Relaxed structures from a DFT study of the ligand transfer F* + AlCl(CH3)2 → Cl* + AlF(CH3)2, which hands Cl to a top Al atom (originally bonded to 3 O and 3 F; already with 2 Cl in place of as many F) on fluorinated α-Al2O3(0001), with 15.3 F per nm²

They can include metastable forms and reference structures, such as a clean host or a free molecule. Learned potentials proposed many of the starting structures, and made any amorphous part.

A slab (Al42Cl2F40O42), relaxed in r2SCAN+rVV10 with the first 28 atoms held:
126
Lattice="12.5758 0 0 -6.2879 10.891 0 0 0 22.5" pbc="T T F"
F 10.91 0.639 6
F 1.387 1.123 6
F 3.873 1.349 6
F 6.419 2.195 6
F 9.472 2.679 6
F -0.618 2.905 6
F 1.928 3.751 6
F 4.981 4.235 6
F 7.466 4.461 6
F -2.563 5.307 6
F 0.489 5.791 6
F 2.975 6.017 6
F 5.521 6.863 6
F -4.002 7.347 6
F -1.516 7.573 6
F 1.03 8.419 6
F 4.082 8.903 6
F 6.568 9.129 6
F -3.462 9.975 6
F -0.409 10.459 6
F 2.077 10.684 6
Al 5.391 1.038 6.824
Al 0.899 2.593 6.824
Al 8.984 4.149 6.824
Al 4.492 5.705 6.824
Al 0.001 7.261 6.824
Al -4.491 8.817 6.824
Al 3.594 10.373 6.824
Al 6.287 3.631 7.148
Al 0.901 9.854 7.149
Al 2.695 0.518 7.156
Al 10.783 2.073 7.158
Al 1.795 5.185 7.153
Al -2.694 6.743 7.15
Al 5.39 8.3 7.155
O 4.281 0.075 8.061
O 6.781 0.561 8.057
O 9.613 0.925 8.071
O -0.208 1.624 8.094
O 2.279 2.101 8.078
O 5.111 2.48 8.06
O 7.871 3.191 8.059
O 10.372 3.667 8.063
O 0.62 4.029 8.067
O 3.378 4.738 8.064
O 5.877 5.222 8.061
O 8.701 5.595 8.061
O -1.108 6.3 8.055
O 1.389 6.779 8.06
O 4.213 7.146 8.06
O 6.973 7.861 8.067
O -3.104 8.338 8.064
O -0.273 8.701 8.054
O 2.484 9.415 8.059
O 4.983 9.898 8.082
O -4.767 10.262 8.083
Al 8.087 1.56 8.871
Al 3.591 3.106 8.879
Al -0.898 4.672 8.872
Al 7.18 6.228 8.876
Al 2.694 7.783 8.872
Al -1.787 9.332 8.87
Al -6.283 10.882 8.92
Al 5.392 1.034 9.415
Al 8.979 4.16 9.416
Al 4.482 5.702 9.417
Al 0.004 7.258 9.414
Al -4.486 8.825 9.435
Al 3.6 10.379 9.437
Al 0.891 2.574 9.454
O 8.36 0.117 10.231
O 3.875 1.677 10.227
O 6.685 2.043 10.232
O 9.173 2.522 10.222
O 4.7 4.077 10.237
O 7.462 4.785 10.236
O -2.286 5.172 10.209
O 0.211 5.625 10.227
O 2.961 6.327 10.23
O 5.796 6.698 10.225
O 8.295 7.195 10.247
O -1.514 7.892 10.22
O 1.31 8.258 10.226
O 3.798 8.728 10.221
O -3.165 9.819 10.247
O -0.66 10.283 10.206
O 11.191 0.503 10.303
O 1.12 0.935 10.33
O -0.634 3.222 10.26
O 2.197 3.586 10.252
O 6.556 9.442 10.258
Al 0.912 9.85 11.144
Al 2.755 0.52 11.181
Al 10.722 2.113 11.174
Al 6.282 3.638 11.154
Al 1.786 5.187 11.159
Al -2.69 6.75 11.15
Al 5.365 8.266 11.15
Al 8.043 1.559 11.462
Al 3.599 3.127 11.473
Al -0.914 4.684 11.462
Al 7.189 6.219 11.472
Al 2.684 7.771 11.464
Al -1.756 9.33 11.458
Al 6.261 10.841 11.553
F -2.08 3.622 12.241
F -2.107 10.863 12.244
F 7.035 0.391 12.293
F 9.537 1.26 12.306
F 2.621 1.952 12.327
F 5.111 2.809 12.305
F 7.584 3.03 12.3
F 0.594 4.385 12.313
F 3.096 4.587 12.31
F 6.154 5.068 12.302
F 8.706 5.924 12.305
F -1.375 6.152 12.292
F 1.647 6.629 12.299
F 4.186 7.411 12.287
F 6.651 7.653 12.317
F -2.756 8.169 12.312
F -0.246 8.996 12.285
F 2.224 9.251 12.291
F 5.131 9.68 12.27
Cl -0.396 1.633 12.92
Cl -4.652 10.22 12.868

A slab (Al43C2Cl3F40H6O42), relaxed in r2SCAN+rVV10 with the first 28 atoms held:
136
Lattice="12.5758 0 0 -6.2879 10.891 0 0 0 22.5" pbc="T T F"
F 10.91 0.639 6
F 1.387 1.123 6
F 3.873 1.349 6
F 6.419 2.195 6
F 9.472 2.679 6
F -0.618 2.905 6
F 1.928 3.751 6
F 4.981 4.235 6
F 7.466 4.461 6
F -2.563 5.307 6
F 0.489 5.791 6
F 2.975 6.017 6
F 5.521 6.863 6
F -4.002 7.347 6
F -1.516 7.573 6
F 1.03 8.419 6
F 4.082 8.903 6
F 6.568 9.129 6
F -3.462 9.975 6
F -0.409 10.459 6
F 2.077 10.684 6
Al 5.391 1.038 6.824
Al 0.899 2.593 6.824
Al 8.984 4.149 6.824
Al 4.492 5.705 6.824
Al 0.001 7.261 6.824
Al -4.491 8.817 6.824
Al 3.594 10.373 6.824
Al 6.287 3.631 7.148
Al 0.901 9.854 7.148
Al 2.695 0.518 7.156
Al 10.783 2.073 7.158
Al 1.795 5.185 7.153
Al -2.694 6.743 7.15
Al 5.391 8.299 7.156
O 4.28 0.076 8.06
O 6.782 0.561 8.057
O 9.613 0.924 8.071
O -0.208 1.624 8.093
O 2.279 2.102 8.078
O 5.11 2.48 8.061
O 7.87 3.191 8.059
O 10.372 3.667 8.063
O 0.62 4.029 8.067
O 3.378 4.739 8.063
O 5.877 5.222 8.061
O 8.702 5.595 8.061
O -1.108 6.3 8.055
O 1.388 6.78 8.061
O 4.213 7.146 8.061
O 6.974 7.861 8.066
O -3.104 8.338 8.064
O -0.272 8.701 8.055
O 2.484 9.415 8.06
O 4.983 9.897 8.083
O -4.767 10.262 8.082
Al 8.087 1.561 8.869
Al 3.59 3.107 8.88
Al -0.897 4.672 8.872
Al 7.18 6.228 8.877
Al 2.696 7.783 8.874
Al -1.788 9.332 8.868
Al -6.282 10.882 8.922
Al 5.389 1.037 9.413
Al 8.979 4.16 9.416
Al 4.484 5.702 9.418
Al 0.005 7.257 9.415
Al -4.486 8.824 9.436
Al 3.602 10.378 9.435
Al 0.892 2.573 9.454
O 8.36 0.113 10.232
O 3.874 1.677 10.228
O 6.685 2.04 10.233
O 9.173 2.52 10.22
O 4.7 4.076 10.237
O 7.463 4.783 10.237
O -2.285 5.171 10.209
O 0.212 5.625 10.227
O 2.958 6.326 10.227
O 5.8 6.697 10.221
O 8.297 7.194 10.247
O -1.514 7.892 10.219
O 1.313 8.26 10.233
O 3.794 8.73 10.226
O -3.165 9.82 10.246
O -0.663 10.285 10.201
O 11.192 0.503 10.3
O 1.119 0.935 10.33
O -0.633 3.222 10.259
O 2.197 3.586 10.251
O 6.556 9.441 10.257
Al 0.906 9.851 11.126
Al 2.752 0.52 11.184
Al 10.725 2.112 11.17
Al 6.283 3.639 11.156
Al 1.786 5.185 11.16
Al -2.689 6.749 11.151
Al 5.369 8.264 11.152
Al 8.044 1.559 11.46
Al 3.599 3.127 11.475
Al -0.914 4.683 11.464
Al 7.19 6.218 11.475
Al 2.691 7.764 11.469
Al -1.761 9.33 11.455
Al 6.259 10.839 11.556
F -2.082 3.619 12.238
F -2.105 10.861 12.244
F 7.038 0.382 12.292
F 9.541 1.25 12.293
F 2.621 1.953 12.328
F 5.112 2.807 12.305
F 7.584 3.025 12.303
F 0.594 4.383 12.313
F 3.096 4.587 12.308
F 6.155 5.066 12.302
F 8.708 5.922 12.304
F -1.372 6.153 12.292
F 1.646 6.63 12.3
F 4.198 7.39 12.264
F 6.657 7.656 12.314
F -2.755 8.168 12.313
F -0.243 8.996 12.27
F 2.217 9.245 12.323
F 5.126 9.679 12.265
Cl -0.401 1.631 12.922
Cl -4.652 10.221 12.868
H 0.327 7.74 14.57
H 9.494 0.934 14.828
H 7.735 1.165 14.843
H -0.512 9.23 15.028
Al 2.033 9.567 15.138
C 0.355 8.601 15.242
C 8.559 0.594 15.276
Cl 3.787 8.384 15.252
H 8.603 0.864 16.337
H 0.231 8.209 16.257

A slab (Al43C2Cl3F40H6O42), relaxed in r2SCAN+rVV10 with the first 28 atoms held:
136
Lattice="12.5758 0 0 -6.2879 10.891 0 0 0 22.5" pbc="T T F"
F 10.91 0.639 6
F 1.387 1.123 6
F 3.873 1.349 6
F 6.419 2.195 6
F 9.472 2.679 6
F -0.618 2.905 6
F 1.928 3.751 6
F 4.981 4.235 6
F 7.466 4.461 6
F -2.563 5.307 6
F 0.489 5.791 6
F 2.975 6.017 6
F 5.521 6.863 6
F -4.002 7.347 6
F -1.516 7.573 6
F 1.03 8.419 6
F 4.082 8.903 6
F 6.568 9.129 6
F -3.462 9.975 6
F -0.409 10.459 6
F 2.077 10.684 6
Al 5.391 1.038 6.824
Al 0.899 2.593 6.824
Al 8.984 4.149 6.824
Al 4.492 5.705 6.824
Al 0.001 7.261 6.824
Al -4.491 8.817 6.824
Al 3.594 10.373 6.824
Al 6.287 3.631 7.148
Al 0.9 9.854 7.148
Al 2.695 0.518 7.156
Al 10.783 2.073 7.158
Al 1.795 5.185 7.153
Al -2.694 6.743 7.15
Al 5.391 8.299 7.155
O 4.281 0.075 8.061
O 6.782 0.56 8.057
O 9.613 0.925 8.071
O -0.208 1.624 8.093
O 2.279 2.101 8.078
O 5.11 2.48 8.06
O 7.871 3.191 8.059
O 10.372 3.667 8.063
O 0.62 4.029 8.066
O 3.378 4.738 8.063
O 5.877 5.222 8.061
O 8.701 5.595 8.062
O -1.108 6.3 8.055
O 1.389 6.78 8.061
O 4.214 7.146 8.059
O 6.974 7.86 8.066
O -3.104 8.337 8.064
O -0.272 8.701 8.055
O 2.484 9.415 8.059
O 4.983 9.897 8.082
O -4.766 10.262 8.082
Al 8.087 1.561 8.869
Al 3.589 3.106 8.88
Al -0.897 4.671 8.873
Al 7.18 6.227 8.877
Al 2.697 7.783 8.87
Al -1.788 9.332 8.87
Al -6.282 10.881 8.922
Al 5.39 1.036 9.414
Al 8.98 4.16 9.418
Al 4.483 5.701 9.417
Al 0.004 7.258 9.414
Al -4.486 8.824 9.436
Al 3.603 10.379 9.435
Al 0.89 2.572 9.455
O 8.362 0.114 10.231
O 3.875 1.676 10.228
O 6.686 2.042 10.23
O 9.174 2.52 10.223
O 4.699 4.076 10.237
O 7.462 4.785 10.237
O -2.287 5.173 10.21
O 0.21 5.625 10.225
O 2.96 6.327 10.227
O 5.795 6.697 10.225
O 8.296 7.195 10.248
O -1.513 7.892 10.222
O 1.31 8.263 10.233
O 3.793 8.727 10.223
O -3.164 9.819 10.247
O -0.662 10.283 10.203
O 11.191 0.504 10.3
O 1.12 0.935 10.328
O -0.635 3.224 10.258
O 2.196 3.585 10.251
O 6.556 9.441 10.256
Al 0.907 9.853 11.13
Al 2.752 0.518 11.185
Al 10.725 2.112 11.177
Al 6.282 3.639 11.155
Al 1.784 5.183 11.156
Al -2.69 6.75 11.153
Al 5.367 8.266 11.15
Al 8.044 1.562 11.459
Al 3.599 3.125 11.475
Al -0.915 4.682 11.464
Al 7.188 6.22 11.475
Al 2.685 7.765 11.46
Al -1.758 9.33 11.458
Al 6.259 10.842 11.556
F -2.084 3.622 12.24
F -2.106 10.861 12.246
F 7.03 0.388 12.278
F 9.534 1.253 12.308
F 2.62 1.953 12.328
F 5.111 2.808 12.305
F 7.583 3.029 12.302
F 0.594 4.385 12.312
F 3.095 4.589 12.307
F 6.153 5.068 12.303
F 8.706 5.924 12.306
F -1.373 6.153 12.293
F 1.638 6.629 12.285
F 4.183 7.411 12.289
F 6.648 7.654 12.317
F -2.753 8.169 12.315
F -0.242 9 12.285
F 2.227 9.249 12.319
F 5.121 9.682 12.251
Cl -0.398 1.637 12.914
Cl -4.655 10.221 12.868
H 8.048 1.106 14.829
H 2.617 7.018 14.789
H 0.921 7.531 14.75
H 6.613 0.068 14.853
C 1.887 7.701 15.23
Al 2.459 9.553 15.171
C 7.601 0.223 15.289
Cl 4.539 9.896 15.364
H 7.452 0.468 16.347
H 1.779 7.403 16.279

A slab (Al43C2Cl3F40H6O42), relaxed in r2SCAN+rVV10 with the first 28 atoms held:
136
Lattice="12.5758 0 0 -6.2879 10.891 0 0 0 22.5" pbc="T T F"
F 10.91 0.639 6
F 1.387 1.123 6
F 3.873 1.349 6
F 6.419 2.195 6
F 9.472 2.679 6
F -0.618 2.905 6
F 1.928 3.751 6
F 4.981 4.235 6
F 7.466 4.461 6
F -2.563 5.307 6
F 0.489 5.791 6
F 2.975 6.017 6
F 5.521 6.863 6
F -4.002 7.347 6
F -1.516 7.573 6
F 1.03 8.419 6
F 4.082 8.903 6
F 6.568 9.129 6
F -3.462 9.975 6
F -0.409 10.459 6
F 2.077 10.684 6
Al 5.391 1.038 6.824
Al 0.899 2.593 6.824
Al 8.984 4.149 6.824
Al 4.492 5.705 6.824
Al 0.001 7.261 6.824
Al -4.491 8.817 6.824
Al 3.594 10.373 6.824
Al 6.287 3.63 7.148
Al -2.693 6.743 7.15
Al 0.9 9.854 7.148
Al 2.695 0.518 7.156
Al 10.783 2.073 7.158
Al 1.795 5.185 7.153
Al 5.39 8.3 7.155
O 4.281 0.075 8.061
O 6.782 0.561 8.057
O 9.613 0.925 8.071
O -0.208 1.624 8.093
O 2.279 2.101 8.078
O 5.111 2.481 8.06
O 7.871 3.192 8.06
O 10.372 3.668 8.063
O 0.62 4.029 8.067
O 3.378 4.738 8.064
O 5.877 5.223 8.062
O 8.702 5.596 8.062
O -1.108 6.3 8.055
O 1.389 6.778 8.06
O 4.213 7.145 8.061
O 6.973 7.86 8.066
O -3.104 8.337 8.065
O -0.273 8.701 8.054
O 2.484 9.415 8.059
O 4.984 9.898 8.082
O -4.767 10.262 8.083
Al 8.087 1.56 8.872
Al 3.59 3.105 8.879
Al -0.897 4.671 8.873
Al 7.18 6.227 8.873
Al 2.693 7.784 8.872
Al -1.786 9.332 8.871
Al -6.283 10.883 8.922
Al 5.392 1.033 9.416
Al 8.981 4.159 9.417
Al 4.481 5.701 9.417
Al 0.004 7.257 9.414
Al -4.484 8.826 9.434
Al 3.599 10.381 9.435
Al 0.891 2.573 9.455
O 8.36 0.117 10.231
O 3.876 1.677 10.228
O 6.685 2.042 10.232
O 9.174 2.522 10.223
O 4.701 4.077 10.237
O 7.461 4.785 10.235
O -2.286 5.173 10.209
O 0.212 5.625 10.227
O 2.962 6.328 10.231
O 5.798 6.699 10.227
O -1.514 7.891 10.22
O 1.309 8.258 10.226
O 3.795 8.727 10.216
O -3.162 9.819 10.246
O -0.66 10.283 10.205
O 11.192 0.502 10.301
O 1.12 0.934 10.328
O -0.634 3.223 10.259
O 2.197 3.586 10.251
O 8.293 7.198 10.252
O 6.558 9.439 10.257
Al 5.361 8.271 11.134
Al 0.913 9.851 11.145
Al 2.754 0.518 11.183
Al 10.724 2.112 11.178
Al 6.283 3.636 11.152
Al 1.786 5.187 11.161
Al -2.686 6.75 11.151
Al 8.044 1.558 11.464
Al 3.598 3.125 11.473
Al -0.913 4.683 11.464
Al 7.192 6.216 11.467
Al 2.681 7.772 11.465
Al -1.754 9.331 11.459
Al 6.26 10.843 11.557
F -2.081 3.623 12.24
F -2.105 10.863 12.244
F 7.034 0.391 12.292
F 9.537 1.259 12.306
F 2.62 1.952 12.327
F 5.111 2.813 12.307
F 7.584 3.032 12.3
F 0.595 4.385 12.314
F 3.098 4.587 12.308
F 6.158 5.07 12.306
F 8.708 5.919 12.299
F -1.373 6.153 12.292
F 1.649 6.629 12.301
F 4.189 7.413 12.283
F 6.635 7.64 12.34
F -2.756 8.168 12.313
F -0.245 8.994 12.284
F 2.225 9.252 12.29
F 5.126 9.676 12.253
Cl -0.398 1.632 12.92
Cl -4.65 10.22 12.864
H 4.579 5.354 14.459
H -4.176 7.583 14.679
H 7.965 5.888 14.939
H 3.47 6.631 14.978
C 4.425 6.148 15.192
Al 5.908 7.395 15.236
C 7.784 6.91 15.28
Cl 5.442 9.445 15.492
H 4.329 5.661 16.168
H 8.162 6.977 16.306

A slab (Al42Cl3F39O42), relaxed in r2SCAN+rVV10 with the first 28 atoms held:
126
Lattice="12.5758 0 0 -6.2879 10.891 0 0 0 22.5" pbc="T T F"
F 10.91 0.639 6
F 1.387 1.123 6
F 3.873 1.349 6
F 6.419 2.195 6
F 9.472 2.679 6
F -0.618 2.905 6
F 1.928 3.751 6
F 4.981 4.235 6
F 7.466 4.461 6
F -2.563 5.307 6
F 0.489 5.791 6
F 2.975 6.017 6
F 5.521 6.863 6
F -4.002 7.347 6
F -1.516 7.573 6
F 1.03 8.419 6
F 4.082 8.903 6
F 6.568 9.129 6
F -3.462 9.975 6
F -0.409 10.459 6
F 2.077 10.684 6
Al 5.391 1.038 6.824
Al 0.899 2.593 6.824
Al 8.984 4.149 6.824
Al 4.492 5.705 6.824
Al 0.001 7.261 6.824
Al -4.491 8.817 6.824
Al 3.594 10.373 6.824
Al 6.288 3.633 7.145
Al 1.797 5.182 7.145
Al -2.695 6.74 7.145
Al 2.675 0.514 7.157
Al 10.796 2.058 7.162
Al 5.396 8.322 7.166
Al 0.9 9.854 7.152
O 9.578 0.927 8.043
O 2.31 2.135 8.043
O 6.983 7.829 8.04
O 4.283 0.079 8.069
O 6.771 0.551 8.069
O -0.199 1.633 8.08
O 5.122 2.486 8.062
O 7.864 3.193 8.061
O 10.367 3.666 8.068
O 0.627 4.046 8.06
O 3.382 4.761 8.071
O 5.874 5.225 8.068
O 8.71 5.586 8.068
O -1.114 6.296 8.073
O 1.383 6.773 8.072
O 4.21 7.156 8.083
O -3.092 8.322 8.061
O -0.277 8.702 8.074
O 2.478 9.403 8.085
O 4.969 9.886 8.105
O -4.763 10.254 8.071
Al 8.079 1.556 8.865
Al 3.603 3.127 8.867
Al -0.893 4.656 8.871
Al 7.186 6.222 8.868
Al 2.681 7.771 8.872
Al -1.801 9.336 8.873
Al 0.014 0.012 9.117
Al 5.4 1.04 9.408
Al 0.916 2.581 9.402
Al 8.965 4.159 9.406
Al 4.491 5.714 9.427
Al -0.016 7.252 9.431
Al -4.486 8.805 9.384
Al 3.604 10.378 9.431
O 8.341 0.107 10.241
O 11.135 0.506 10.21
O 1.163 1.012 10.218
O 3.895 1.689 10.222
O 6.69 2.036 10.242
O 9.161 2.53 10.215
O -0.612 3.208 10.218
O 2.214 3.61 10.233
O 4.7 4.082 10.245
O 7.444 4.778 10.234
O 0.204 5.618 10.247
O 5.779 6.724 10.25
O 8.298 7.165 10.235
O 1.298 8.264 10.244
O 6.639 9.419 10.189
O -3.193 9.81 10.216
O -2.296 5.109 10.269
O 2.983 6.354 10.281
O -1.528 7.881 10.26
O -0.72 10.31 10.266
O 3.834 8.744 10.358
Al 2.672 0.569 10.98
Al 10.74 2.027 10.979
Al 5.517 8.427 11.029
Al 6.275 3.622 11.158
Al 1.79 5.179 11.16
Al -2.704 6.709 11.17
Al 0.863 9.868 11.166
Al 8.084 1.552 11.473
Al 3.575 3.108 11.476
Al -0.892 4.614 11.476
Al 7.167 6.212 11.459
Al 2.652 7.783 11.481
Al -1.858 9.332 11.479
F 7.053 0.414 12.323
F 9.637 1.247 12.258
F 2.521 1.913 12.262
F 5.089 2.786 12.309
F 7.598 3.024 12.304
F -1.74 3.3 12.317
F 0.632 4.329 12.306
F 3.099 4.574 12.324
F 6.135 5.064 12.302
F 8.668 5.897 12.316
F -1.414 6.057 12.336
F 1.62 6.618 12.304
F 6.643 7.69 12.278
F -2.849 8.143 12.314
F -0.344 9.071 12.333
F 2.154 9.244 12.316
F -2.572 10.73 12.319
F 4.041 7.434 12.635
Cl 5.259 9.942 13.022
Al 4.518 8.25 14.225
Cl 5.946 7.085 15.186
Cl 2.781 8.67 15.284
